Relaxed structures: WSeTe on HfNI

In the stack, the two sheets are strained by up to about 3% to share a cell.

The stack (Hf14I14N14Se9Te9W9), relaxed in r2SCAN+rVV10:
69
Lattice="10.0107 0 0 5.0054 8.6696 0 0 0 28.2794" pbc="T T F"
I 2.145 0.413 7.051
I 8.581 1.651 7.051
I 5.005 2.89 7.051
I 11.441 4.128 7.051
I 7.866 5.367 7.051
I 4.29 6.605 7.051
I 10.726 7.844 7.051
Hf 0 0 9.219
Hf 6.436 1.239 9.218
Hf 2.86 2.477 9.218
Hf 9.296 3.715 9.219
Hf 5.72 4.954 9.218
Hf 12.156 6.192 9.218
Hf 8.581 7.431 9.218
N 4.291 0.825 9.603
N 10.726 2.065 9.603
N 7.151 3.304 9.603
N 3.574 4.541 9.602
N 10.011 5.78 9.603
N 6.436 7.018 9.603
N 12.871 8.256 9.603
N 0 -0.001 11.318
N 6.436 1.241 11.317
N 2.862 2.476 11.317
N 9.296 3.715 11.318
N 5.718 4.953 11.316
N 12.157 6.192 11.318
N 8.58 7.431 11.318
Hf 4.291 0.826 11.697
Hf 10.726 2.064 11.699
Hf 7.15 3.303 11.698
Hf 3.576 4.541 11.698
Hf 10.011 5.78 11.697
Hf 6.435 7.018 11.698
Hf 12.871 8.256 11.698
I 2.146 0.417 13.872
I 8.582 1.651 13.876
I 5.009 2.891 13.877
I 11.437 4.122 13.87
I 7.859 5.371 13.868
I 4.29 6.602 13.875
I 10.731 7.843 13.861
Te 3.643 2.095 17.769
Te 6.981 2.096 17.769
Te 10.322 2.097 17.768
Te 5.317 4.986 17.767
Te 8.658 4.984 17.778
Te 11.991 4.992 17.776
Te 6.983 7.871 17.774
Te 10.316 7.876 17.784
Te 13.655 7.88 17.771
W 0.31 0.171 19.665
W 3.644 0.171 19.67
W 6.984 0.172 19.669
W 1.978 3.061 19.666
W 5.314 3.06 19.664
W 8.653 3.057 19.667
W 6.984 5.947 19.667
W 10.322 5.949 19.673
W 3.649 5.951 19.666
Se 3.647 2.099 21.312
Se 6.983 2.098 21.312
Se 10.321 2.097 21.311
Se 5.315 4.986 21.311
Se 8.652 4.985 21.313
Se 11.992 4.987 21.313
Se 6.982 7.876 21.312
Se 10.32 7.878 21.314
Se 13.659 7.877 21.312
